Relaxed structures from a DFT study of RuAl (Pm-3m); in biaxial tension in (110)

They can include metastable forms, forms that only their symmetry keeps from distorting, and reference structures, such as a clean host or a free molecule. Many lattices were held, and may come from another functional.

The crystal (RuAl), relaxed in r2SCAN with its biaxial tensile strain held at 0.8% and its other strains free:
{"group": "Cmmm", "cell": {"a": 4.191, "b": 4.249, "c": 3.005}, "sites": [["Al", "2c", 0, 0.5, 0.5], ["Ru", "2a", 0, 0, 0]]}

The crystal (RuAl), relaxed in r2SCAN with its biaxial tensile strain held at 2% and its other strains free:
{"group": "Cmmm", "cell": {"a": 4.156, "b": 4.3, "c": 3.041}, "sites": [["Al", "2c", 0, 0.5, 0.5], ["Ru", "2a", 0, 0, 0]]}

The crystal (RuAl), relaxed in r2SCAN with its biaxial tensile strain held at 4% and its other strains free:
{"group": "Cmmm", "cell": {"a": 4.1, "b": 4.384, "c": 3.1}, "sites": [["Al", "2c", 0, 0.5, 0.5], ["Ru", "2a", 0, 0, 0]]}

The crystal (RuAl), relaxed in r2SCAN with its biaxial tensile strain held at 6% and its other strains free:
{"group": "Cmmm", "cell": {"a": 4.04, "b": 4.469, "c": 3.16}, "sites": [["Al", "2c", 0, 0.5, 0.5], ["Ru", "2a", 0, 0, 0]]}

The crystal (RuAl), relaxed in r2SCAN with its biaxial tensile strain held at 8% and its other strains free:
{"group": "Cmmm", "cell": {"a": 3.977, "b": 4.553, "c": 3.219}, "sites": [["Al", "2c", 0, 0.5, 0.5], ["Ru", "2a", 0, 0, 0]]}

The crystal (RuAl), relaxed in r2SCAN with its biaxial tensile strain held at 10% and its other strains free:
{"group": "Cmmm", "cell": {"a": 3.904, "b": 4.637, "c": 3.279}, "sites": [["Al", "2c", 0, 0.5, 0.5], ["Ru", "2a", 0, 0, 0]]}

The crystal (RuAl), relaxed in r2SCAN with its biaxial tensile strain held at 12% and its other strains free:
{"group": "Cmmm", "cell": {"a": 3.812, "b": 4.722, "c": 3.339}, "sites": [["Al", "2c", 0, 0.5, 0.5], ["Ru", "2a", 0, 0, 0]]}

The crystal (RuAl), relaxed in r2SCAN with its biaxial tensile strain held at 14% and its other strains free:
{"group": "Cmmm", "cell": {"a": 3.693, "b": 4.806, "c": 3.398}, "sites": [["Al", "2c", 0, 0.5, 0.5], ["Ru", "2a", 0, 0, 0]]}

The crystal (RuAl), relaxed in r2SCAN with its biaxial tensile strain held at 13% and its other strains free:
{"group": "Cmmm", "cell": {"a": 3.759, "b": 4.764, "c": 3.368}, "sites": [["Al", "2c", 0, 0.5, 0.5], ["Ru", "2a", 0, 0, 0]]}

The crystal (RuAl), relaxed in r2SCAN with its biaxial tensile strain held at 11.11% and its other strains free:
{"group": "Cmmm", "cell": {"a": 3.854, "b": 4.684, "c": 3.312}, "sites": [["Al", "2c", 0, 0.5, 0.5], ["Ru", "2a", 0, 0, 0]]}

The crystal (RuAl), relaxed in PBEsol with its biaxial tensile strain held at 0.8% and its other strains free:
{"group": "Cmmm", "cell": {"a": 4.186, "b": 4.244, "c": 3.001}, "sites": [["Al", "2c", 0, 0.5, 0.5], ["Ru", "2a", 0, 0, 0]]}

The crystal (RuAl), relaxed in PBEsol with its biaxial tensile strain held at 2% and its other strains free:
{"group": "Cmmm", "cell": {"a": 4.151, "b": 4.294, "c": 3.036}, "sites": [["Al", "2c", 0, 0.5, 0.5], ["Ru", "2a", 0, 0, 0]]}

The crystal (RuAl), relaxed in PBEsol with its biaxial tensile strain held at 4% and its other strains free:
{"group": "Cmmm", "cell": {"a": 4.093, "b": 4.378, "c": 3.096}, "sites": [["Al", "2c", 0, 0.5, 0.5], ["Ru", "2a", 0, 0, 0]]}

The crystal (RuAl), relaxed in PBEsol with its biaxial tensile strain held at 6% and its other strains free:
{"group": "Cmmm", "cell": {"a": 4.034, "b": 4.463, "c": 3.156}, "sites": [["Al", "2c", 0, 0.5, 0.5], ["Ru", "2a", 0, 0, 0]]}

The crystal (RuAl), relaxed in PBEsol with its biaxial tensile strain held at 8% and its other strains free:
{"group": "Cmmm", "cell": {"a": 3.971, "b": 4.547, "c": 3.215}, "sites": [["Al", "2c", 0, 0.5, 0.5], ["Ru", "2a", 0, 0, 0]]}

The crystal (RuAl), relaxed in PBEsol with its biaxial tensile strain held at 10% and its other strains free:
{"group": "Cmmm", "cell": {"a": 3.897, "b": 4.631, "c": 3.275}, "sites": [["Al", "2c", 0, 0.5, 0.5], ["Ru", "2a", 0, 0, 0]]}

The crystal (RuAl), relaxed in PBEsol with its biaxial tensile strain held at 12% and its other strains free:
{"group": "Cmmm", "cell": {"a": 3.808, "b": 4.715, "c": 3.334}, "sites": [["Al", "2c", 0, 0.5, 0.5], ["Ru", "2a", 0, 0, 0]]}

The crystal (RuAl), relaxed in PBEsol with its biaxial tensile strain held at 14% and its other strains free:
{"group": "Cmmm", "cell": {"a": 3.688, "b": 4.799, "c": 3.394}, "sites": [["Al", "2c", 0, 0.5, 0.5], ["Ru", "2a", 0, 0, 0]]}

The crystal (RuAl), relaxed in PBEsol with its biaxial tensile strain held at 13% and its other strains free:
{"group": "Cmmm", "cell": {"a": 3.755, "b": 4.757, "c": 3.364}, "sites": [["Al", "2c", 0, 0.5, 0.5], ["Ru", "2a", 0, 0, 0]]}

The crystal (RuAl), relaxed in PBEsol with its biaxial tensile strain held at 11.2% and its other strains free:
{"group": "Cmmm", "cell": {"a": 3.845, "b": 4.681, "c": 3.31}, "sites": [["Al", "2c", 0, 0.5, 0.5], ["Ru", "2a", 0, 0, 0]]}

The crystal (RuAl), relaxed in RPBE with its biaxial tensile strain held at 0.8% and its other strains free:
{"group": "Cmmm", "cell": {"a": 4.247, "b": 4.306, "c": 3.045}, "sites": [["Al", "2c", 0, 0.5, 0.5], ["Ru", "2a", 0, 0, 0]]}

The crystal (RuAl), relaxed in RPBE with its biaxial tensile strain held at 2% and its other strains free:
{"group": "Cmmm", "cell": {"a": 4.212, "b": 4.357, "c": 3.081}, "sites": [["Al", "2c", 0, 0.5, 0.5], ["Ru", "2a", 0, 0, 0]]}

The crystal (RuAl), relaxed in RPBE with its biaxial tensile strain held at 4% and its other strains free:
{"group": "Cmmm", "cell": {"a": 4.155, "b": 4.442, "c": 3.141}, "sites": [["Al", "2c", 0, 0.5, 0.5], ["Ru", "2a", 0, 0, 0]]}

The crystal (RuAl), relaxed in RPBE with its biaxial tensile strain held at 6% and its other strains free:
{"group": "Cmmm", "cell": {"a": 4.095, "b": 4.528, "c": 3.202}, "sites": [["Al", "2c", 0, 0.5, 0.5], ["Ru", "2a", 0, 0, 0]]}

The crystal (RuAl), relaxed in RPBE with its biaxial tensile strain held at 8% and its other strains free:
{"group": "Cmmm", "cell": {"a": 4.031, "b": 4.613, "c": 3.262}, "sites": [["Al", "2c", 0, 0.5, 0.5], ["Ru", "2a", 0, 0, 0]]}

The crystal (RuAl), relaxed in RPBE with its biaxial tensile strain held at 10% and its other strains free:
{"group": "Cmmm", "cell": {"a": 3.957, "b": 4.699, "c": 3.322}, "sites": [["Al", "2c", 0, 0.5, 0.5], ["Ru", "2a", 0, 0, 0]]}

The crystal (RuAl), relaxed in RPBE with its biaxial tensile strain held at 12% and its other strains free:
{"group": "Cmmm", "cell": {"a": 3.868, "b": 4.784, "c": 3.383}, "sites": [["Al", "2c", 0, 0.5, 0.5], ["Ru", "2a", 0, 0, 0]]}

The crystal (RuAl), relaxed in RPBE with its biaxial tensile strain held at 14% and its other strains free:
{"group": "Cmmm", "cell": {"a": 3.752, "b": 4.87, "c": 3.443}, "sites": [["Al", "2c", 0, 0.5, 0.5], ["Ru", "2a", 0, 0, 0]]}

The crystal (RuAl), relaxed in RPBE with its biaxial tensile strain held at 13% and its other strains free:
{"group": "Cmmm", "cell": {"a": 3.815, "b": 4.827, "c": 3.413}, "sites": [["Al", "2c", 0, 0.5, 0.5], ["Ru", "2a", 0, 0, 0]]}

The crystal (RuAl), relaxed in RPBE with its biaxial tensile strain held at 11.14% and its other strains free:
{"group": "Cmmm", "cell": {"a": 3.907, "b": 4.747, "c": 3.357}, "sites": [["Al", "2c", 0, 0.5, 0.5], ["Ru", "2a", 0, 0, 0]]}
